Relaxed structures: β-Al1.25In0.25Ga0.5O3/β-Al1.5Ga0.5O3 on β-Al0.5Ga1.5O3(010)

Each layer is strained to the substrate's lattice, and an alloy is one ordered cell. In a superlattice, the layers' middles were held while the interfaces relaxed.

A superlattice of the two layers (Al38Ga14In4O84), relaxed in r2SCAN:
140
Lattice="5.761 0 0 -2.9107 11.788 0 0 0 20.6813" pbc="T T T"
Al 4.299 0.982 0.042
O 0.137 1.757 0.027
O 2.701 1.838 0.035
O 0.066 5.962 0.008
Al -0.059 7.862 0.023
O 0.089 9.792 0.025
O 2.666 9.921 0.042
Al -1.491 10.696 0.036
O 2.829 6.098 0.072
O 4.251 0.026 1.523
Al 1.288 1.717 1.526
O 1.442 3.701 1.5
O 4.357 3.867 1.489
Ga 0.052 4.928 1.518
Ga 2.901 7.18 1.532
O -1.203 7.93 1.522
O 1.267 8.067 1.521
Al 1.469 9.975 1.521
O -1.459 11.637 1.524
Al 4.282 0.967 3.016
O 0.128 1.711 3.014
O 2.688 1.82 3.017
In 2.947 3.996 2.995
O 0.096 6.005 3.006
O 2.851 6.112 3.017
Al -0.049 7.887 3.011
O 0.092 9.802 3.01
O 2.664 9.904 3.011
Al -1.497 10.686 3.01
O 4.244 0.018 4.503
Al 1.277 1.695 4.503
O 1.424 3.698 4.503
O 4.349 3.891 4.503
Ga 0.045 4.946 4.503
Ga 2.902 7.167 4.503
O -1.205 7.931 4.503
O 1.273 8.072 4.503
Al 1.474 9.973 4.503
O -1.462 11.618 4.503
Al 4.281 0.955 6.004
O 0.13 1.697 6.004
O 2.689 1.815 6.004
In 2.939 3.992 6.004
O 0.098 6.009 6.004
O 2.849 6.117 6.004
Al -0.052 7.89 6.004
O 0.088 9.798 6.004
O 2.66 9.91 6.004
Al -1.498 10.688 6.004
O 4.248 0.022 7.504
Al 1.286 1.715 7.495
O 1.441 3.7 7.52
O 4.344 3.879 7.526
Ga 0.049 4.931 7.498
Ga 2.901 7.173 7.495
O -1.202 7.925 7.502
O 1.268 8.068 7.503
Al 1.471 9.971 7.503
O -1.458 11.632 7.499
Al 4.297 0.975 8.99
O 0.135 1.753 9.002
O 2.7 1.836 9
O 0.064 5.956 9.02
O 2.828 6.096 8.962
Al -0.062 7.858 9.007
O 0.086 9.788 9.007
O 2.663 9.923 8.989
Al -1.492 10.697 8.993
In 2.962 4.001 9.058
O 4.252 0.043 10.485
Al 1.326 1.75 10.478
Ga 0.016 4.872 10.52
Ga 2.881 7.066 10.504
O -1.24 7.885 10.483
O 1.275 8.038 10.484
Al 1.474 9.97 10.477
O -1.437 11.663 10.473
O 1.505 3.742 10.621
O 4.229 3.921 10.702
Al 4.316 1.042 11.944
O 2.81 5.884 11.922
O 2.67 9.932 11.944
Al -1.487 10.704 11.948
O 0.171 1.776 11.954
O 2.76 1.988 11.963
Al 2.922 3.963 12.019
O 0.066 5.974 11.973
Al -0.071 7.842 11.959
O 0.084 9.779 11.959
O 4.259 0.066 13.414
Al 1.368 1.792 13.405
O 1.565 3.786 13.423
O 4.117 3.958 13.446
Ga -0.02 4.826 13.406
Ga 2.866 6.973 13.406
O -1.27 7.849 13.411
O 1.284 8.01 13.414
Al 1.478 9.974 13.413
O -1.413 11.698 13.405
Al 4.328 1.068 14.867
O 0.172 1.839 14.867
O 2.764 2.012 14.867
Al 2.925 3.976 14.867
O 0.045 5.926 14.867
O 2.806 5.862 14.867
Al -0.074 7.812 14.867
O 0.086 9.776 14.867
O 2.678 9.949 14.867
Al -1.477 10.72 14.867
O 4.261 0.074 16.321
Al 1.372 1.815 16.321
O 1.568 3.784 16.321
O 4.116 3.945 16.321
Ga -0.018 4.812 16.321
Ga 2.869 6.976 16.321
O -1.266 7.843 16.321
O 1.282 8.004 16.321
Al 1.479 9.973 16.321
O -1.411 11.714 16.321
Al 2.919 3.966 17.72
O 0.069 5.972 17.747
Al 4.318 1.054 17.783
O 0.172 1.787 17.77
O 2.757 1.99 17.773
O 2.811 5.886 17.805
Al -0.067 7.84 17.765
O 0.087 9.783 17.762
O 2.676 9.932 17.778
Al -1.483 10.711 17.771
O 4.233 3.918 19.027
O 1.505 3.747 19.101
O 4.255 0.045 19.233
Al 1.33 1.751 19.237
Ga 0.016 4.873 19.197
Ga 2.883 7.073 19.215
O -1.239 7.891 19.235
O 1.276 8.04 19.235
Al 1.476 9.975 19.24
O -1.435 11.666 19.244
In 2.961 4.005 20.654
